Relaxed structures: Pnma LaScO3(100) on F-43m ZnSe(110)

1 cell of LaScO3(100) on 2 of ZnSe(110), with [001] along [001]; the film is strained by −0.5% and −1.2% in the plane and +0.8% along its normal. The learned potential PET-MAD placed the film on the substrate, for up to three pairs of terminations. DFT then relaxed up to 6 Å on each side of the interface, with the rest of the substrate held and the rest of the film rigid, and the same atoms of each slab alone.

The interface (14 La, 42 O, 14 Sc, 20 Se and 20 Zn atoms), relaxed in r2SCAN+rVV10:
110
Lattice="0 5.6447 0 -7.9828 0 0 0 0 53.76" pbc="T T F"
Se -3.995 4.357 7.325
Se -0.003 4.357 7.325
Zn -5.992 3.236 7.957
Zn -2 3.236 7.957
Zn -3.991 5.633 9.394
Zn 0.001 5.633 9.394
Se -5.988 1.408 9.495
Se -1.996 1.408 9.495
Se -3.991 4.252 11.45
Se 0 4.252 11.45
Zn -5.986 2.833 11.493
Zn -1.994 2.833 11.493
Zn -3.991 0 13.463
Zn 0 0 13.463
Se -5.987 1.411 13.463
Se -1.996 1.411 13.463
Zn -5.987 2.822 15.459
Zn -1.996 2.822 15.459
Se -3.991 4.234 15.459
Se 0 4.234 15.459
Zn -3.991 0 17.454
Zn 0 0 17.454
Se -5.987 1.411 17.454
Se -1.996 1.411 17.454
Zn -5.987 2.822 19.45
Zn -1.996 2.822 19.45
Se -3.991 4.234 19.45
Se 0 4.234 19.45
Zn -3.985 0.003 21.442
Zn -0.007 0.003 21.442
Se -5.987 1.401 21.428
Se -1.996 1.417 21.449
Zn -5.988 2.831 23.398
Zn -1.997 2.822 23.446
Se -3.989 4.231 23.429
Se -0.004 4.23 23.429
Zn -7.907 0.031 25.366
Zn -4.069 0.031 25.366
Se -5.988 1.554 25.445
Se -1.997 1.484 25.493
O -7.824 4.841 27.13
O -4.149 4.841 27.13
La -1.995 0.051 28.147
Sc -7.919 3.081 28.149
Sc -4.053 3.081 28.149
La -5.987 0.198 28.389
O -5.986 2.568 28.436
O -1.995 3.382 28.392
O -3.645 1.337 29.285
O -0.344 1.337 29.285
O -7.679 4.168 29.855
O -4.293 4.167 29.855
La -1.995 2.948 30.773
O -5.986 0.691 30.859
Sc -7.97 0.199 31.045
Sc -4.003 0.199 31.045
O -1.995 5.325 31.136
La -5.987 3.049 31.195
O -3.582 1.855 32.213
O -0.408 1.855 32.212
O -7.564 4.68 32.732
O -4.406 4.68 32.733
La -1.995 0.241 33.65
O -5.989 2.44 33.728
Sc -7.982 3.002 33.922
Sc -3.989 3.002 33.921
O -1.993 3.56 34.116
La -5.984 0.118 34.191
O -3.57 1.321 35.104
O -0.409 1.321 35.106
O -4.408 4.146 35.649
O -7.566 4.144 35.652
O -5.984 0.736 36.641
La -1.993 2.937 36.568
Sc -7.98 0.178 36.835
Sc -3.988 0.178 36.834
O -1.997 5.261 37.029
La -5.987 3.065 37.106
O -3.573 1.859 38.024
O -0.419 1.858 38.024
O -7.564 4.68 38.562
O -4.406 4.68 38.563
La -1.995 0.241 39.48
O -5.989 2.44 39.558
Sc -7.982 3.002 39.752
Sc -3.989 3.002 39.751
O -1.993 3.56 39.946
La -5.984 0.118 40.021
O -3.57 1.321 40.934
O -0.409 1.321 40.936
O -7.566 4.144 41.482
O -4.408 4.146 41.479
La -1.993 2.947 42.356
O -5.986 0.721 42.531
Sc -3.981 0.152 42.679
Sc -0.007 0.152 42.678
O -1.995 5.259 42.873
La -5.985 3.1 42.959
O -3.593 1.892 43.786
O -0.395 1.889 43.79
O -7.587 4.63 44.392
O -4.383 4.631 44.39
La -1.992 0.146 45.394
O -5.985 2.612 45.447
Sc -3.895 2.836 45.506
Sc -0.092 2.835 45.509
La -5.985 0.278 45.752
O -1.993 3.512 45.845
O -3.874 1.051 46.448
O -0.114 1.052 46.453

The strained slab of Pnma LaScO3(100) alone (14 La, 42 O and 14 Sc atoms), relaxed in r2SCAN+rVV10:
70
Lattice="0 5.6447 0 -7.9828 0 0 0 0 33.6" pbc="T T F"
O -7.864 4.955 7.184
O -4.108 4.955 7.184
O -5.986 2.503 7.787
La -1.994 0.095 7.89
Sc -7.888 3.174 8.112
Sc -4.084 3.174 8.112
O -1.995 3.365 8.155
La -5.986 0.221 8.252
O -3.615 1.385 9.239
O -0.374 1.385 9.239
O -7.598 4.12 9.841
O -4.374 4.12 9.842
La -1.994 2.908 10.667
O -5.986 0.738 10.779
Sc -7.972 0.206 10.954
Sc -4 0.206 10.953
O -1.995 5.288 11.064
La -5.987 3.062 11.275
O -3.575 1.848 12.169
O -0.415 1.848 12.168
O -7.564 4.685 12.69
O -4.405 4.685 12.69
La -1.995 0.245 13.607
O -5.989 2.445 13.686
Sc -7.982 3.007 13.879
Sc -3.989 3.007 13.878
La -5.984 0.123 14.148
O -1.993 3.564 14.074
O -3.57 1.326 15.062
O -0.409 1.326 15.063
O -7.566 4.149 15.61
O -4.407 4.151 15.607
La -1.992 2.942 16.526
O -5.984 0.741 16.599
Sc -7.98 0.183 16.793
Sc -3.988 0.183 16.791
O -1.997 5.266 16.986
La -5.987 3.07 17.063
O -3.573 1.863 17.982
O -0.418 1.863 17.982
O -7.564 4.685 18.52
O -4.405 4.685 18.52
La -1.995 0.245 19.437
O -5.989 2.445 19.516
Sc -7.982 3.007 19.709
Sc -3.989 3.007 19.708
O -1.993 3.564 19.904
La -5.984 0.123 19.978
O -3.57 1.326 20.892
O -0.409 1.326 20.893
O -7.566 4.149 21.44
O -4.407 4.151 21.437
La -1.993 2.952 22.313
O -5.985 0.726 22.489
Sc -3.981 0.157 22.636
Sc -0.007 0.157 22.636
O -1.995 5.264 22.831
La -5.985 3.105 22.917
O -3.593 1.897 23.743
O -0.395 1.894 23.748
O -7.587 4.635 24.349
O -4.383 4.635 24.348
La -1.992 0.151 25.352
O -5.985 2.616 25.405
Sc -3.894 2.841 25.464
Sc -0.092 2.84 25.466
La -5.985 0.282 25.71
O -1.993 3.517 25.803
O -3.874 1.056 26.405
O -0.114 1.057 26.411
